Relaxed structures: amorphous Al74Zr26 oxide

A learned potential made each cell by melting and quenching, and DFT then relaxed it at 0 K.

A cell of the glass, with its volume free (Al28O62Zr10), relaxed in r2SCAN+rVV10:
100
Lattice="10.5694 0 0 0 10.5694 0 0 0 10.5694" pbc="T T T"
O 1.29 3.448 0.013
O 2.628 0.786 0.205
O 9.587 8.598 0.16
O 2.766 8.971 0.405
O 6.082 4.734 0.458
Al 2.898 7.123 0.47
O 7.547 7.102 0.499
Al 5.909 6.499 0.677
Al 4.542 3.896 0.762
O 9.505 0.886 0.89
O 3.479 5.25 0.911
O 10.021 5.077 0.967
O 4.984 9.824 1.397
Zr 1.533 4.986 1.534
Al 8.648 8 1.504
Al 3.206 10.32 1.679
O 8.043 3.166 1.83
O 5.057 2.839 2.084
O 2.12 6.928 2.092
Al 9.1 1.747 2.259
O 5.652 7.073 2.345
Al 9.316 4.367 2.418
O 7.62 9.188 2.365
Al 5.914 8.863 2.578
O 10.346 2.909 2.797
Al 6.627 3.598 2.769
O 2.835 1.065 2.861
O 2.446 3.856 3.018
O 9.514 7.87 3.001
O 3.065 9.283 3.206
O 0.339 5.315 3.389
O 0.077 10.363 3.36
O 8.308 0.78 3.516
Al 9.026 9.661 3.544
Al 2.568 7.66 3.608
O 5.543 4.73 3.666
O 8.249 4.925 3.696
Zr 3.91 2.488 3.805
Al 0.953 3.494 3.977
Al 5.379 6.53 4.065
Al 10.502 6.927 4.055
O 5.092 0.698 4.223
O 6.894 2.752 4.325
O 5.549 8.508 4.29
Zr 1.647 0.016 4.4
O 1.161 8.027 4.547
O 3.624 6.543 4.568
O 1.9 2.149 4.828
Zr 7.044 0.914 5.087
Al 4.689 9.79 5.134
Al 6.303 4.194 5.317
Al 9.033 4.835 5.288
O 8.611 9.51 5.305
O 10.434 3.768 5.391
O 9.466 6.563 5.499
O 6.157 6.012 5.624
O 4.925 3.052 5.789
O 3.079 9.665 5.834
Al 3.168 5.701 6.105
O 2.591 4.082 6.231
Al 8.726 8.01 6.222
O 0.651 0.608 6.255
O 7.854 4.135 6.382
O 5.791 10.354 6.449
O 8.017 1.343 6.798
Zr 1.036 2.768 6.79
O 2.094 6.871 6.76
Al 2.933 8.411 7.059
O 7.293 7.861 7.193
O 4.663 8.024 7.238
Al 5.852 6.649 7.28
O 4.414 5.411 7.392
Zr 9.708 0.147 7.471
O 9.852 8.437 7.544
Al 8.06 2.893 7.687
Zr 4.191 3.405 7.66
Al 5.474 9.494 7.914
O 9.92 2.406 7.975
O 0.71 4.75 7.986
O 2.479 2.205 8.158
O 6.185 3.27 8.205
Zr 0.725 6.897 8.345
O 1.933 8.631 8.456
O 6.607 6.137 8.825
O 4.054 10.047 8.917
O 9.465 6.259 9.045
O 8.527 10.136 9.003
O 0.537 0.072 9.184
Zr 8.123 7.921 9.158
O 8.288 3.703 9.314
Al 6.751 4.498 9.382
O 6.282 9.002 9.4
Al 2.238 10.021 9.541
Zr 10.181 4.301 9.584
O 4.047 3.129 9.863
Al 2.473 2.311 9.954
O 1.546 6.394 10.124
Al 4.75 9.129 10.331
Al 9.75 10.302 10.291
O 4.581 7.355 10.483

A cell of the glass, with its volume free (Al28O60Zr9), relaxed in r2SCAN+rVV10:
97
Lattice="10.3109 0 0 0 10.3109 0 0 0 10.3109" pbc="T T T"
O 4.184 8.279 0.012
O 2.608 6.113 0.114
O 3.468 0.701 0.338
O 7.676 7.247 0.268
Al 6.051 8.022 0.271
Zr 3.767 2.629 0.612
Zr 0.959 5.063 0.644
Al 10.111 2.432 0.726
O 6.208 9.824 0.749
O 7.364 4.403 0.854
Zr 2.468 8.108 0.99
O 1.668 2.957 1.16
Al 5.776 5.293 1.42
O 9.629 8.856 1.739
O 4.293 4.321 1.757
O 5.712 7.047 1.85
O 9.872 3.821 1.932
O 0.741 6.78 1.873
O 10.154 1.323 2.157
Al 6.176 0.274 2.352
O 2.033 9.726 2.36
Al 8.235 4.341 2.484
Al 0.336 9.997 2.619
O 5.307 1.82 2.837
O 3.122 7.272 2.801
Al 1.031 3.024 2.938
Al 9.399 7.479 2.929
O 1.795 4.741 3.121
O 6.485 4.851 3.114
O 8.679 5.903 3.088
Al 4.758 7.752 3.146
O 4.906 9.491 3.07
O 7.609 0.334 3.329
O 2.764 2.42 3.273
Al 3.445 4.067 3.299
O 7.895 2.906 3.434
Al 1.711 6.512 3.587
Zr 3.475 0.563 3.659
Al 8.955 1.511 3.726
O 7.811 8.084 3.69
Al 6.106 3.173 3.978
Al 7.072 6.433 3.96
O 0.389 7.577 4.183
O 9.964 10.041 4.243
O 0.266 2.365 4.414
O 5.305 6.904 4.539
O 4.567 4.213 4.594
Al 7.922 9.578 4.779
O 2.222 0.108 5.183
O 2.552 6.177 5.19
O 4.478 0.918 5.349
O 8.646 1.14 5.525
O 6.464 2.604 5.648
Al 4.331 5.732 5.636
O 7.376 6.114 5.642
Al 10.208 8.099 5.815
Zr 0.466 0.943 5.927
O 6.448 9.702 5.94
O 8.569 8.538 6.114
Al 5.916 1.06 6.442
Al 8.018 2.498 6.479
O 8.96 3.982 6.537
O 10.305 6.443 6.475
Al 8.691 5.714 6.642
Al 3.336 0.565 6.686
Al 1.647 5.782 6.694
O 0.739 9.219 6.884
O 2.134 1.828 7.038
O 3.497 4.703 7.002
Zr 6.681 7.867 6.98
O 5.015 6.61 7.123
O 1.07 4.284 7.458
O 9.798 1.807 7.714
Al 2.563 3.367 7.701
O 4.712 1.206 7.758
O 7.258 1.452 7.779
O 2.318 6.917 7.88
O 3.274 9.587 7.935
Al 9.837 3.595 8.113
O 7.988 6.576 8.053
Al 1.866 8.597 8.096
Al 8.633 0.867 8.709
O 8.049 4.025 8.818
Zr 3.95 5.834 8.786
O 6.103 8.658 8.757
O 8.924 9.532 8.994
O 3.287 3.731 9.282
Zr 4.846 10.291 9.382
Al 7.874 5.672 9.624
O 0.214 3.502 9.703
O 1.198 8.577 9.752
O 5.657 5.734 9.9
O 9.755 5.993 9.927
Al 7.233 2.968 9.981
O 5.657 2.249 10.184
Zr 9.466 8.11 10.152
O 8.57 1.79 10.267
